Relaxed point defects in Ca3MgO4 (Cmmm)

Each is one defect in a periodic cell, named by the atoms that it adds and removes. Nearby atoms may have rearranged, and its site needn't be the most stable one. Unless it was free, the lattice is the bulk crystal's, which may come from another functional.

One interstitial Br atom (BrCa27Mg9O36, charge -1), loosely relaxed in r2SCAN:
73
Lattice="0 9.3293 -3.3015 0 0 -9.9046 -9.9036 4.6647 0" pbc="T T T"
Mg -3.307 9.594 -12.586
Ca -1.658 6.925 -11.559
O -8.444 9.277 -11.463
O -4.87 9.315 -11.465
O -1.744 9.321 -11.465
Ca -8.273 11.624 -11.517
Mg -6.52 4.586 -9.939
Ca -3.279 4.621 -9.907
O -6.612 6.912 -9.909
O -0.02 6.961 -9.907
O -3.305 7.079 -9.907
Mg -9.901 9.248 -9.912
Ca -6.648 9.276 -9.912
Mg -3.305 9.281 -9.908
O -6.628 11.655 -9.905
O -3.305 2.256 -9.782
Ca -9.7 4.599 -9.79
O -9.898 7.082 -9.839
O -5.055 4.645 -8.277
Ca -8.244 6.975 -8.26
Ca -4.952 6.952 -8.257
Ca -1.655 6.958 -8.253
O -8.437 9.32 -8.328
O -4.872 9.331 -8.349
O -1.738 9.337 -8.346
Ca -8.266 11.654 -8.294
Ca -5.017 2.375 -8.21
Ca -1.593 2.378 -8.213
O -8.079 4.646 -8.16
O -1.549 4.649 -8.247
Mg -3.305 9.597 -7.226
O -3.305 6.858 -6.696
Ca -6.792 9.326 -6.718
O -6.618 11.777 -6.668
O -3.304 2.206 -6.604
Ca -9.877 4.662 -6.603
Mg -6.638 4.729 -6.599
Ca -3.325 4.653 -6.592
Mg -0.052 4.713 -6.589
O -6.607 6.908 -6.644
O -9.874 7.039 -6.611
O -9.878 11.555 -6.646
O -8.085 4.678 -5.054
Ca -5.017 2.389 -4.998
Ca -1.584 2.39 -4.992
O -5.085 4.673 -4.967
O -1.611 4.671 -4.977
Ca -1.579 7.019 -4.951
Ca -8.214 7.054 -4.963
Br -3.288 9.122 -4.952
O -8.624 9.323 -4.978
O -0.771 9.451 -4.954
Ca -5.012 7.028 -4.942
O -5.817 9.42 -4.936
Ca -5.003 11.514 -4.944
Ca -8.213 11.609 -4.947
O -3.306 2.24 -3.427
Ca -9.686 4.633 -3.415
O -9.886 7.118 -3.355
Mg -6.532 4.624 -3.258
Ca -3.302 4.605 -3.303
Mg -0.062 4.629 -3.326
O -6.632 6.865 -3.255
O -9.885 11.527 -3.259
O -3.306 6.828 -3.214
Ca -6.813 9.284 -3.169
O -6.626 11.751 -3.226
Ca -4.962 6.918 -1.654
Ca -1.6 2.195 -1.65
O -7.876 4.593 -1.636
O -4.975 4.571 -1.617
O -1.551 4.582 -1.628
Ca -8.323 6.866 -1.633

One interstitial Br atom (BrCa27Mg9O36, charge +1), loosely relaxed in r2SCAN:
73
Lattice="0 9.3293 -3.3015 0 0 -9.9046 -9.9036 4.6647 0" pbc="T T T"
Ca -1.669 7.017 -11.565
O -1.815 9.338 -11.558
O -8.376 9.362 -11.572
O -4.875 9.356 -11.578
Ca -8.307 11.642 -11.562
Ca -4.938 11.641 -11.565
Ca -4.976 7.024 -11.546
Ca -3.196 4.674 -9.976
O -6.622 7.163 -9.958
O -3.312 2.266 -9.917
O -0.023 2.434 -9.914
Mg -0.009 4.667 -9.913
O -0.023 6.92 -9.904
O -3.317 7.095 -9.923
Mg -3.333 9.329 -9.92
Ca -6.621 9.387 -9.902
Ca -0.144 9.338 -9.846
O -6.622 11.745 -9.793
Ca -1.67 2.336 -8.259
O -8.61 4.694 -8.26
Br -6.631 4.745 -8.287
O -4.645 4.694 -8.268
O -1.538 4.66 -8.258
Ca -1.696 6.983 -8.256
Ca -8.289 7.069 -8.256
Ca -4.956 7.07 -8.258
O -8.393 9.338 -8.236
O -4.842 9.342 -8.243
O -1.792 9.326 -8.226
Ca -8.342 11.6 -8.21
Ca -4.905 11.601 -8.21
O -3.319 2.252 -6.599
O -0.033 2.421 -6.599
Mg -0.026 4.627 -6.604
O -0.067 6.909 -6.605
O -3.319 7.075 -6.595
Mg -3.289 9.292 -6.606
Ca -0.048 9.329 -6.604
Ca -6.615 9.354 -6.592
O -6.623 11.785 -6.591
Ca -3.203 4.668 -6.547
O -6.623 7.094 -6.538
Mg -6.617 4.392 -5.958
Ca -8.281 7.018 -4.955
Ca -4.966 7.019 -4.953
O -1.801 9.334 -4.985
Ca -8.359 11.57 -5.003
Ca -4.887 11.57 -5
Ca -1.656 2.334 -4.941
O -8.193 4.646 -4.878
O -5.046 4.648 -4.872
O -1.543 4.666 -4.924
Ca -1.689 7 -4.948
O -8.394 9.318 -4.95
O -4.852 9.318 -4.937
Ca -0.142 9.347 -3.37
O -6.624 11.671 -3.424
O -3.281 2.262 -3.303
O -0.014 2.4 -3.297
Mg -6.62 4.713 -3.307
Ca -3.286 4.678 -3.297
Mg -0.015 4.655 -3.299
O -6.624 6.875 -3.299
O -0.023 6.941 -3.31
O -3.32 7.081 -3.293
Ca -6.629 9.302 -3.315
Mg -3.348 9.319 -3.291
Ca -1.649 2.344 -1.664
O -8.194 4.638 -1.725
O -5.046 4.638 -1.727
O -1.529 4.678 -1.684
Ca -8.269 7.028 -1.641
Mg -6.618 4.28 -0.687

One interstitial Br atom (BrCa27Mg9O36, charge +3), loosely relaxed in r2SCAN:
73
Lattice="0 9.3293 -3.3015 0 0 -9.9046 -9.9036 4.6647 0" pbc="T T T"
Ca -1.667 7.014 -11.565
O -8.336 9.332 -11.55
O -4.906 9.333 -11.554
O -1.812 9.334 -11.556
Ca -8.348 11.588 -11.557
Ca -4.899 11.59 -11.558
Ca -3.193 4.669 -9.979
O -3.319 2.258 -9.914
O -0.019 2.417 -9.915
Mg -0.029 4.662 -9.909
O -6.624 6.848 -9.949
O -0.024 6.916 -9.901
O -3.317 7.077 -9.915
Ca -6.623 9.331 -9.907
Mg -3.318 9.332 -9.91
O -6.623 11.822 -9.859
Ca -0.154 9.323 -9.837
Ca -1.67 2.331 -8.258
Br -6.625 4.674 -8.255
O -4.708 4.664 -8.265
O -1.528 4.657 -8.261
Ca -8.351 7.071 -8.256
Ca -4.892 7.07 -8.26
O -8.338 9.326 -8.259
O -4.907 9.324 -8.271
O -8.54 4.669 -8.247
Ca -1.677 6.978 -8.247
O -1.822 9.321 -8.231
Ca -8.327 11.623 -8.222
Ca -4.92 11.623 -8.223
O -3.32 2.248 -6.601
O -0.023 2.401 -6.596
Mg -0.028 4.669 -6.585
O -6.621 6.797 -6.575
O -0.037 6.891 -6.6
O -3.328 7.06 -6.597
Mg -3.288 9.33 -6.589
Ca -0.065 9.319 -6.606
Ca -6.617 9.357 -6.599
O -6.621 11.74 -6.603
Ca -3.197 4.656 -6.54
Mg -6.622 4.631 -5.92
Ca -1.671 6.998 -4.956
O -8.352 9.324 -4.962
O -1.813 9.331 -4.976
Ca -8.321 11.626 -4.982
Ca -4.922 11.63 -4.981
Ca -1.674 2.328 -4.945
O -5.033 4.657 -4.852
O -1.528 4.662 -4.934
Ca -8.317 7.022 -4.931
Ca -4.926 7.023 -4.927
O -4.895 9.327 -4.95
O -8.209 4.657 -4.848
Ca -0.145 9.339 -3.372
O -3.306 2.238 -3.301
O -0.031 2.421 -3.306
Mg -6.627 4.669 -3.307
Ca -3.277 4.668 -3.303
Mg -0.043 4.656 -3.32
O -6.623 6.915 -3.304
O -0.016 6.938 -3.311
O -3.304 7.095 -3.309
Ca -6.627 9.299 -3.313
Mg -3.319 9.324 -3.316
O -6.622 11.868 -3.34
O -8.205 4.666 -1.759
O -5.035 4.668 -1.759
Ca -1.668 2.334 -1.661
O -1.516 4.672 -1.677
Ca -8.318 7.03 -1.684
Ca -4.92 7.029 -1.684
Mg -6.619 4.656 -0.685

One interstitial Br atom (BrCa27Mg9O36, atomic moments summing to 0.9 μB), relaxed in r2SCAN:
73
Lattice="0 9.3293 -3.3015 0 0 -9.9046 -9.9036 4.6647 0" pbc="T T T"
Ca -1.645 7.047 -11.573
O -1.927 9.347 -11.566
O -8.379 9.387 -11.578
O -4.907 9.387 -11.584
Ca -8.323 11.724 -11.559
Ca -4.975 7.04 -11.545
Ca -3.142 4.673 -10.002
O -6.622 7.163 -9.975
O -3.3 2.248 -9.944
O -0.034 2.447 -9.939
O -0.038 6.893 -9.878
O -3.302 7.109 -9.941
Mg -9.883 9.333 -9.897
Mg -3.369 9.333 -9.936
Ca -6.624 9.38 -9.905
Ca -0.209 9.332 -9.809
O -6.622 11.746 -9.79
Ca -1.673 2.336 -8.259
Ca -4.922 2.394 -8.262
O -4.326 4.656 -8.253
Br -6.624 4.794 -8.304
Ca -8.312 7 -8.257
Ca -4.937 6.999 -8.262
O -8.922 4.656 -8.24
O -1.425 4.651 -8.248
Ca -1.71 6.953 -8.246
O -8.358 9.321 -8.232
O -4.843 9.32 -8.24
O -1.823 9.312 -8.181
Ca -8.339 11.595 -8.215
Ca -4.91 11.594 -8.213
O -3.306 2.225 -6.572
O -0.046 2.429 -6.572
O -0.062 6.919 -6.603
O -3.314 7.076 -6.572
Mg -9.895 9.274 -6.621
Ca -6.61 9.328 -6.606
Mg -3.287 9.267 -6.606
Ca -0.048 9.32 -6.602
O -6.622 11.769 -6.599
Ca -3.148 4.653 -6.508
O -6.622 7.087 -6.527
Mg -6.623 4.404 -5.99
Ca -8.277 7.014 -4.956
Ca -4.97 7.017 -4.953
O -8.386 9.317 -4.953
O -1.825 9.333 -5.015
Ca -8.346 11.575 -5.001
Ca -4.898 11.576 -4.999
Ca -1.659 2.328 -4.92
O -8.192 4.641 -4.871
O -5.055 4.644 -4.869
O -1.51 4.663 -4.891
Ca -1.686 7.002 -4.944
O -4.86 9.318 -4.936
Ca -0.189 9.354 -3.395
O -6.623 11.684 -3.431
O -3.293 2.291 -3.303
O -0.005 2.377 -3.298
Mg -6.621 4.697 -3.316
Ca -3.288 4.684 -3.299
Mg -0.025 4.684 -3.295
O -6.622 6.88 -3.302
O -0.026 6.933 -3.337
O -3.321 7.07 -3.295
Ca -6.636 9.325 -3.306
Mg -3.376 9.347 -3.275
Ca -1.651 2.344 -1.68
O -8.192 4.643 -1.741
O -5.048 4.645 -1.74
O -1.506 4.685 -1.717
Ca -8.265 7.04 -1.642
Mg -6.62 4.314 -0.673

One interstitial Br atom (BrCa27Mg9O36, charge +2, atomic moments summing to 0.9 μB), loosely relaxed in r2SCAN:
73
Lattice="0 9.3293 -3.3015 0 0 -9.9046 -9.9036 4.6647 0" pbc="T T T"
Ca -1.664 7.016 -11.567
O -8.358 9.345 -11.556
O -4.89 9.346 -11.562
O -1.815 9.337 -11.56
Ca -8.323 11.623 -11.564
Ca -4.924 11.624 -11.565
Ca -3.195 4.672 -9.976
O -3.32 2.265 -9.915
O -0.023 2.429 -9.918
Mg -0.022 4.669 -9.916
O -0.02 6.926 -9.904
O -6.621 7.081 -9.917
O -3.316 7.091 -9.923
Mg -3.32 9.335 -9.922
Ca -6.623 9.385 -9.898
Ca -0.147 9.337 -9.847
O -6.623 11.775 -9.83
Ca -1.674 2.334 -8.262
O -8.57 4.708 -8.258
O -4.676 4.707 -8.268
O -1.537 4.66 -8.258
Br -6.623 4.778 -8.283
Ca -1.685 6.981 -8.257
Ca -8.339 7.095 -8.25
Ca -4.904 7.095 -8.252
O -4.861 9.344 -8.253
O -8.378 9.345 -8.246
O -1.801 9.322 -8.229
Ca -8.344 11.607 -8.21
Ca -4.901 11.607 -8.211
O -3.321 2.258 -6.604
O -0.035 2.422 -6.595
Mg -0.034 4.644 -6.597
O -0.061 6.903 -6.603
O -6.621 7.028 -6.574
O -3.315 7.076 -6.592
Mg -3.281 9.306 -6.597
Ca -0.054 9.327 -6.604
Ca -6.617 9.364 -6.597
O -6.622 11.767 -6.6
Ca -3.201 4.666 -6.546
Mg -6.622 4.4 -5.946
O -8.375 9.309 -4.955
O -1.805 9.33 -4.98
Ca -8.351 11.575 -4.999
Ca -4.894 11.577 -4.998
Ca -1.661 2.329 -4.942
O -8.197 4.65 -4.873
O -5.047 4.652 -4.873
O -1.539 4.663 -4.928
Ca -8.299 7.011 -4.947
Ca -4.949 7.013 -4.942
Ca -1.682 6.997 -4.944
O -4.872 9.31 -4.943
Ca -0.142 9.344 -3.37
O -6.623 11.718 -3.389
O -3.286 2.253 -3.301
O -0.017 2.407 -3.298
Mg -0.03 4.649 -3.303
Mg -6.62 4.708 -3.308
Ca -3.283 4.672 -3.3
O -6.624 6.885 -3.303
O -0.016 6.943 -3.311
O -3.318 7.082 -3.296
Ca -6.628 9.3 -3.308
Mg -3.339 9.314 -3.299
Ca -1.656 2.338 -1.66
O -8.197 4.645 -1.733
O -5.046 4.646 -1.731
O -1.525 4.674 -1.681
Ca -8.287 7.019 -1.656
Ca -4.956 7.02 -1.658
Mg -6.622 4.311 -0.694
